Relaxed surfaces of ZnAgInTe3 (C222)

Miller indices refer to the conventional cell with roughly a = 6.4 Å, b = 19.0 Å, c = 6.4 Å. A slab's termination, or an adsorbate's site, needn't be the most stable one. Unless it was free, the lattice is the bulk crystal's, which may come from another functional.

A (001) slab (4 Ag, 4 In, 12 Te and 4 Zn atoms), relaxed in r2SCAN with the first 12 atoms held:
24
Lattice="6.3313 0 0 -3.1656 9.5416 0 0 0 25.6056" pbc="T T F"
Zn 3.166 0 10.392
In 0 3.108 10.392
In 3.166 6.433 10.392
Te 4.724 1.457 12.023
Te 1.583 4.771 12.021
Te -1.559 8.085 12.023
Zn 0 0 13.583
Ag 3.166 3.124 13.583
Ag 0 6.418 13.583
Te 1.607 1.457 15.144
Te -1.583 4.771 15.145
Te 1.559 8.085 15.144
Zn 0 0 5.547
Ag 3.032 2.969 7.992
Ag 0.134 6.572 7.992
Te -1.583 4.771 8.683
Te 1.358 1.201 8.786
Te 1.807 8.341 8.786
Zn 3.166 0 16.754
In 0.105 3.167 16.822
In 3.061 6.374 16.822
Te 5.268 0.944 18.4
Te -2.102 8.597 18.4
Te 1.583 4.771 18.541

A (101) slab (10 Ag, 10 In, 30 Te and 10 Zn atoms), relaxed in r2SCAN:
60
Lattice="8.9904 0 0 0 19.0832 0 0 0 23.4739" pbc="T T F"
Te 2.176 14.272 6.626
Te 2.214 1.297 6.818
Te 6.727 1.48 7.168
Te 2.247 8.095 7.242
Te 6.725 8.178 7.168
Te 6.726 14.449 7.191
Zn 0.045 0.314 7.836
Zn 4.405 0.357 7.813
Ag 4.347 13.201 7.807
Ag 4.538 6.775 7.906
In 0.082 13.097 7.85
In 8.939 6.816 7.996
Ag 2.249 15.512 9.072
Ag 2.294 2.637 9.205
Te 4.465 10.996 9.431
In 6.718 3.048 9.512
Te 0.133 4.53 9.536
Te 4.373 4.583 9.485
Zn 2.286 9.454 9.487
Zn 6.67 9.486 9.455
In 6.687 15.97 9.54
Te 4.318 17.48 9.526
Te 0.001 10.93 9.577
Te 0.112 17.433 9.555
Te 2.251 14.306 11.632
Te 2.233 1.339 11.692
Ag 0 6.286 11.737
In 4.495 6.304 11.737
Te 6.774 8.006 11.709
In 4.495 12.604 11.737
Ag 0 12.684 11.737
Zn 0 18.929 11.737
Zn 4.495 18.952 11.737
Te 6.757 1.339 11.781
Te 2.217 8.006 11.764
Te 6.739 14.306 11.842
Te 8.858 4.53 13.938
Te 8.989 10.93 13.897
In 2.304 15.97 13.934
Te 8.878 17.433 13.919
Te 4.673 17.48 13.948
In 2.273 3.048 13.962
Te 4.617 4.583 13.989
Zn 2.32 9.486 14.019
Zn 6.705 9.454 13.987
Te 4.525 10.996 14.042
Ag 6.696 2.637 14.269
Ag 6.742 15.512 14.402
In 0.052 6.816 15.478
Zn 8.945 0.314 15.638
Ag 4.452 6.775 15.567
In 8.909 13.097 15.623
Zn 4.585 0.357 15.661
Ag 4.643 13.201 15.667
Te 6.743 8.095 16.232
Te 2.264 1.48 16.306
Te 2.265 8.178 16.306
Te 2.264 14.449 16.283
Te 6.776 1.297 16.655
Te 6.815 14.272 16.848

A (021) slab (4 Ag, 4 In, 12 Te and 4 Zn atoms), relaxed in r2SCAN with the first 10 atoms held:
24
Lattice="6.3313 0 0 -3.1656 11.4798 0 0 0 24.6285" pbc="T T F"
Ag 0 5.334 10.291
Te 1.559 7.588 10.662
Zn 0 9.705 11.207
Te 4.724 0.343 11.753
Ag 3.166 2.596 12.123
Te 4.748 4.834 12.505
In 3.166 7.122 12.936
Te -1.559 9.401 13.373
Zn 0 0 13.86
Te 1.607 2.078 14.347
Te 4.835 1.207 7.19
Te -1.556 5.845 7.943
In 3.689 3.364 8.386
Te -1.31 9.995 8.909
Zn 3.67 7.806 9.172
In 0.016 0.586 9.43
Te 1.468 3.009 9.981
In -0.015 4.358 14.824
Te 1.437 6.775 15.179
Ag 0.364 9.343 15.22
Zn 3.725 1.817 15.899
Te 1.968 11.187 16.189
Ag 3.275 5.497 16.504
Te 5.007 3.707 17.216
